Relaxed structures from a DFT study of one Hf atom on free-standing graphene with a divacancy rebuilt as three pentagons and three heptagons

They can include metastable forms and reference structures, such as a clean host or a free molecule. Learned potentials proposed many of the starting structures, and made any amorphous part.

A slab (C70Hf), relaxed in r2SCAN+rVV10:
71
Lattice="14.7285 0 0 -7.3642 12.7552 0 0 0 14" pbc="T T F"
C 1.502 0.028 6.225
C 14.716 0.019 6.233
C 8.484 9.374 6.227
C 7.167 10.043 6.201
C -4.998 10.093 6.232
C 6.587 11.468 6.22
C -4.918 11.569 6.206
C 3.772 0.708 6.275
C 6.222 0.712 6.303
C 8.708 0.712 6.306
C 11.251 0.72 6.305
C 2.455 1.227 6.277
C -0.757 1.309 6.313
C 4.983 1.415 6.299
C 7.455 1.416 6.306
C 9.955 1.418 6.306
C 12.471 1.502 6.315
C -0.173 2.705 6.315
C 2.369 2.66 6.294
C 4.913 2.812 6.301
C 7.394 2.836 6.304
C 9.847 2.846 6.309
C 12.248 2.905 6.318
C 1.114 3.37 6.305
C 3.623 3.432 6.298
C 6.145 3.532 6.302
C -1.277 3.6 6.318
C 8.61 3.553 6.306
C 11.031 3.598 6.313
C 1.157 4.842 6.306
C 3.627 4.863 6.298
C 6.123 4.942 6.298
C -1.269 5 6.315
C 8.583 4.983 6.302
C 11.012 5.025 6.312
C -0.026 5.649 6.311
C 2.392 5.569 6.301
C 4.861 5.599 6.296
C -2.496 5.73 6.313
C 7.35 5.676 6.296
C 9.783 5.74 6.305
C 2.408 7.006 6.301
C 4.858 7.018 6.289
C -0.019 7.074 6.31
C 7.339 7.101 6.286
C -2.499 7.152 6.31
C 9.761 7.177 6.3
C 3.635 7.721 6.293
C 6.085 7.75 6.276
C -1.244 7.813 6.31
C 1.21 7.768 6.307
C -3.733 7.889 6.304
C 8.522 7.889 6.29
C 3.645 9.147 6.292
C 6.056 9.14 6.252
C -1.228 9.227 6.308
C 1.232 9.199 6.307
C -3.73 9.318 6.297
C 4.863 9.842 6.267
C -2.457 9.948 6.299
C 0.021 9.922 6.309
C 2.471 9.906 6.302
C 5.072 11.241 6.272
C 0.083 11.344 6.308
C 2.579 11.333 6.301
C -2.391 11.359 6.29
C 1.337 12.045 6.306
C 3.874 12.032 6.294
C -3.581 12.079 6.263
C -1.145 12.056 6.303
Hf 8.246 11.221 7.799

A slab (C70Hf, net moment 2 μB), relaxed in r2SCAN+rVV10:
71
Lattice="14.7285 0 0 -7.3642 12.7552 0 0 0 14" pbc="T T F"
C -0.001 0 5.928
C 1.466 0 6.304
C 3.742 0.7 6.326
C 6.206 0.707 6.315
C 8.693 0.709 6.292
C 11.233 0.721 6.285
C 2.436 1.226 6.313
C 13.993 1.271 6.304
C 4.959 1.408 6.326
C 7.438 1.411 6.302
C 9.943 1.417 6.288
C 12.447 1.498 6.297
C -0.159 2.724 6.313
C 2.37 2.666 6.313
C 4.903 2.807 6.324
C 7.384 2.834 6.305
C 9.844 2.844 6.294
C 12.249 2.892 6.312
C 1.121 3.387 6.315
C 3.618 3.435 6.325
C 6.138 3.528 6.319
C -1.267 3.592 6.324
C 8.602 3.553 6.298
C 11.027 3.592 6.307
C 1.164 4.852 6.33
C 3.629 4.871 6.337
C 6.124 4.943 6.328
C -1.262 5 6.328
C 8.58 4.979 6.303
C 11.012 5.022 6.307
C 2.402 5.58 6.341
C 4.865 5.607 6.344
C -2.493 5.729 6.316
C -0.023 5.651 6.332
C 7.349 5.675 6.319
C 9.785 5.737 6.3
C 2.421 7.018 6.35
C -2.499 7.148 6.308
C -0.016 7.081 6.33
C 7.341 7.105 6.326
C 9.766 7.176 6.296
C -1.24 7.813 6.316
C 1.216 7.776 6.338
C -3.735 7.884 6.295
C 8.528 7.904 6.304
C -1.226 9.227 6.31
C 1.238 9.203 6.329
C 6.097 9.163 6.347
C -3.746 9.321 6.294
C 8.486 9.369 6.296
C -2.461 9.949 6.304
C 0.02 9.922 6.314
C 2.48 9.911 6.332
C 4.885 9.863 6.349
C 7.205 10.032 6.314
C -4.994 10.089 6.288
C -2.405 11.347 6.315
C 0.074 11.344 6.307
C 2.579 11.339 6.307
C 5.083 11.257 6.315
C -4.928 11.53 6.301
C 6.629 11.484 6.305
C -1.159 12.049 6.313
C 1.329 12.047 6.299
C 3.868 12.035 6.296
C -3.622 12.056 6.318
C 4.872 7.027 6.358
C 3.647 7.734 6.361
C 6.102 7.755 6.352
C 3.663 9.163 6.355
Hf 7.36 12.752 8.072

A slab (C70Hf, net moment 2 μB), relaxed in r2SCAN+rVV10:
71
Lattice="14.7285 0 0 -7.3642 12.7552 0 0 0 14" pbc="T T F"
C 6.097 7.738 6.049
C 3.65 9.15 6.048
C 6.089 9.152 5.963
C 4.879 9.851 5.962
C 7.199 10.05 6.004
C 5.102 11.261 6.002
C 0.024 0.045 6.101
C 1.487 0.008 6.114
C 3.748 0.7 6.122
C 6.209 0.709 6.128
C 8.703 0.712 6.126
C 11.248 0.721 6.115
C 2.431 1.212 6.118
C -0.739 1.293 6.114
C 4.964 1.407 6.124
C 7.443 1.414 6.128
C 9.949 1.418 6.127
C 12.479 1.496 6.116
C -0.168 2.713 6.119
C 2.363 2.656 6.114
C 4.906 2.806 6.117
C 7.388 2.833 6.126
C 9.846 2.846 6.131
C 12.254 2.896 6.125
C 1.116 3.376 6.114
C 3.615 3.43 6.11
C 6.138 3.526 6.118
C -1.27 3.597 6.124
C 8.608 3.552 6.129
C 11.033 3.593 6.13
C 1.161 4.847 6.111
C 3.624 4.862 6.099
C 6.123 4.94 6.105
C -1.265 5.004 6.126
C 8.585 4.979 6.124
C 11.013 5.022 6.131
C 2.396 5.571 6.099
C 4.864 5.598 6.089
C -2.492 5.733 6.13
C -0.025 5.653 6.118
C 7.35 5.673 6.109
C 9.785 5.737 6.127
C 2.414 7.013 6.089
C 4.868 7.017 6.06
C -0.018 7.08 6.117
C 7.342 7.098 6.088
C -2.499 7.154 6.129
C 9.764 7.179 6.122
C 3.641 7.726 6.059
C -1.243 7.816 6.126
C 1.215 7.774 6.104
C -3.738 7.894 6.127
C 8.531 7.905 6.101
C -1.23 9.232 6.127
C 1.236 9.203 6.107
C -3.748 9.327 6.127
C 8.499 9.373 6.092
C 0.017 9.926 6.122
C 2.474 9.909 6.086
C -2.461 9.951 6.129
C -5.002 10.103 6.116
C 0.073 11.344 6.125
C 2.578 11.342 6.099
C -2.407 11.353 6.128
C 6.618 11.466 6.068
C -4.946 11.557 6.115
C 1.333 12.047 6.12
C 3.865 12.048 6.091
C -3.622 12.062 6.123
C -1.16 12.05 6.128
Hf 6.015 10.425 8.038

A slab (C70Hf), relaxed in r2SCAN+rVV10:
71
Lattice="14.7285 0 0 -7.3642 12.7552 0 0 0 14" pbc="T T F"
C 0.022 0 6.231
C 11.239 0.72 6.231
C -0.729 1.316 6.221
C 12.477 1.526 6.2
C 5.113 11.229 6.204
C 6.637 11.439 6.221
C 3.874 12.035 6.23
C 1.511 0 6.314
C 3.755 0.695 6.323
C 6.209 0.705 6.32
C 8.698 0.713 6.307
C 2.428 1.204 6.316
C 4.963 1.402 6.32
C 7.442 1.413 6.314
C 9.934 1.43 6.296
C -0.166 2.741 6.27
C 2.361 2.651 6.303
C 4.904 2.803 6.312
C 7.387 2.83 6.309
C 9.843 2.848 6.292
C 12.25 2.939 6.252
C 1.118 3.383 6.289
C 3.614 3.424 6.304
C 6.135 3.522 6.308
C -1.273 3.621 6.264
C 8.603 3.551 6.301
C 11.032 3.61 6.279
C 1.16 4.855 6.292
C 3.625 4.857 6.297
C 6.121 4.933 6.302
C -1.267 5.024 6.287
C 8.581 4.981 6.299
C 11.012 5.038 6.29
C 2.397 5.574 6.295
C 4.862 5.59 6.297
C -2.496 5.745 6.291
C -0.022 5.662 6.294
C 7.35 5.667 6.299
C 9.782 5.745 6.296
C 2.418 7.011 6.294
C 4.868 7.01 6.29
C -0.015 7.088 6.299
C 7.342 7.094 6.294
C -2.502 7.166 6.298
C 9.761 7.182 6.297
C 3.648 7.718 6.288
C 6.098 7.731 6.287
C -1.242 7.822 6.301
C 1.217 7.775 6.297
C -3.739 7.898 6.299
C 8.525 7.901 6.293
C 3.668 9.145 6.277
C 6.09 9.134 6.264
C -1.229 9.234 6.308
C 1.24 9.205 6.299
C -3.75 9.331 6.305
C 8.482 9.372 6.29
C 4.886 9.816 6.253
C 0.023 9.926 6.308
C 2.479 9.908 6.291
C -2.46 9.952 6.312
C 7.198 10.015 6.27
C -5.003 10.105 6.304
C 0.078 11.343 6.313
C 2.57 11.326 6.295
C -2.401 11.353 6.32
C -4.936 11.552 6.317
C 1.334 12.043 6.307
C -3.61 12.06 6.323
C -1.155 12.051 6.32
Hf 12.961 0.002 7.8

A slab (C70Hf, net moment 2 μB), relaxed in r2SCAN+rVV10:
71
Lattice="14.7285 0 0 -7.3642 12.7552 0 0 0 14" pbc="T T F"
C 3.836 0.669 6.134
C -2.318 11.317 6.104
C -3.489 12.034 6.104
C -1.1 12.039 6.137
C 6.245 0.695 6.161
C 5.008 1.4 6.169
C 11.01 5.042 6.243
C -1.173 9.199 6.247
C -2.391 9.917 6.194
C 0.106 11.327 6.248
C 8.686 0.715 6.345
C 7.452 1.416 6.253
C 4.913 2.798 6.299
C 7.381 2.837 6.278
C 9.816 2.865 6.332
C 6.135 3.528 6.309
C 8.586 3.563 6.288
C 10.988 3.636 6.301
C -1.261 5.01 6.322
C 8.577 4.989 6.283
C -2.484 5.73 6.259
C 7.35 5.677 6.34
C 9.792 5.733 6.256
C -2.464 7.139 6.261
C 9.806 7.144 6.288
C -1.199 7.792 6.291
C -3.687 7.863 6.271
C -3.668 9.288 6.269
C 0.065 9.905 6.29
C -4.902 10.046 6.334
C -4.784 11.498 6.277
C 2.51 1.149 6.359
C 9.909 1.442 6.43
C 12.184 2.973 6.405
C 3.622 3.406 6.405
C -1.303 3.63 6.397
C 6.126 4.939 6.368
C 0 5.632 6.391
C 4.874 5.6 6.441
C 0.02 7.058 6.365
C 7.359 7.102 6.399
C 1.246 7.755 6.427
C 8.584 7.836 6.371
C 1.27 9.187 6.412
C 8.577 9.27 6.442
C 1.322 12.047 6.358
C 2.372 2.607 6.464
C 1.11 3.329 6.53
C 1.172 4.819 6.471
C 3.64 4.847 6.455
C 2.412 5.553 6.477
C 2.442 6.998 6.48
C 4.891 7.028 6.502
C 3.668 7.726 6.529
C 6.121 7.774 6.506
C 2.492 9.906 6.53
C 2.534 11.339 6.523
C -5.641 12.682 6.526
C 11.173 0.761 6.625
C 12.337 1.613 6.625
C -0.226 2.732 6.572
C 3.687 9.158 6.61
C 6.141 9.19 6.669
C 7.358 9.92 6.651
C 3.762 12.059 6.721
C 13.783 1.432 6.798
C 4.892 9.869 6.794
C 4.894 11.27 7.029
C 14.077 0.231 7.398
C 6.026 11.856 7.658
Hf -6.625 11.496 7.896

A slab (C70Hf, net moment 2 μB), relaxed in r2SCAN+rVV10:
71
Lattice="14.7285 0 0 -7.3642 12.7552 0 0 0 14" pbc="T T F"
Hf 7.213 12.09 6.039
C -4.918 10.049 6.532
C -4.817 11.502 6.514
C -5.687 12.732 6.515
C 11.001 3.611 6.64
C 11.017 5.024 6.59
C -2.478 5.723 6.592
C 9.8 5.724 6.604
C -2.465 7.133 6.598
C 9.807 7.146 6.588
C -3.696 7.86 6.571
C 8.578 7.854 6.633
C -3.687 9.293 6.559
C 8.564 9.29 6.593
C -2.402 9.918 6.607
C -2.334 11.315 6.63
C -3.517 12.031 6.585
C 3.837 0.671 6.675
C 6.245 0.693 6.738
C 2.524 1.177 6.682
C 5.014 1.399 6.731
C 9.831 2.853 6.72
C 12.212 2.933 6.689
C -1.282 3.613 6.715
C 8.598 3.557 6.705
C -1.25 5.004 6.651
C 8.588 4.979 6.659
C 0.001 5.63 6.736
C 7.358 5.672 6.707
C 0.016 7.058 6.741
C 7.362 7.1 6.713
C -1.201 7.788 6.667
C -1.181 9.2 6.677
C 7.316 9.952 6.662
C -1.116 12.033 6.712
C 8.688 0.707 6.838
C 7.453 1.411 6.776
C 2.391 2.624 6.786
C 4.926 2.796 6.769
C 7.39 2.834 6.752
C 1.13 3.352 6.847
C 3.633 3.411 6.796
C 6.149 3.525 6.763
C 1.182 4.824 6.807
C 3.647 4.852 6.832
C 6.138 4.939 6.769
C 2.421 5.556 6.834
C 4.883 5.6 6.83
C 1.243 7.752 6.829
C 6.127 7.763 6.84
C 0.052 9.9 6.773
C 0.092 11.324 6.777
C 9.921 1.428 6.851
C 12.365 1.569 6.86
C -0.191 2.751 6.906
C 2.445 6.998 6.859
C 4.897 7.021 6.879
C 3.669 7.718 6.91
C 1.262 9.178 6.864
C 6.147 9.185 6.909
C 1.312 12.043 6.86
C 11.181 0.743 6.995
C 13.879 1.392 7.032
C 3.683 9.146 7.009
C 2.487 9.891 6.985
C 2.528 11.329 6.994
C 4.902 9.849 7.15
C 3.749 12.039 7.172
C 4.889 11.229 7.454
C 6.034 11.931 7.909
C 13.926 0.315 7.961
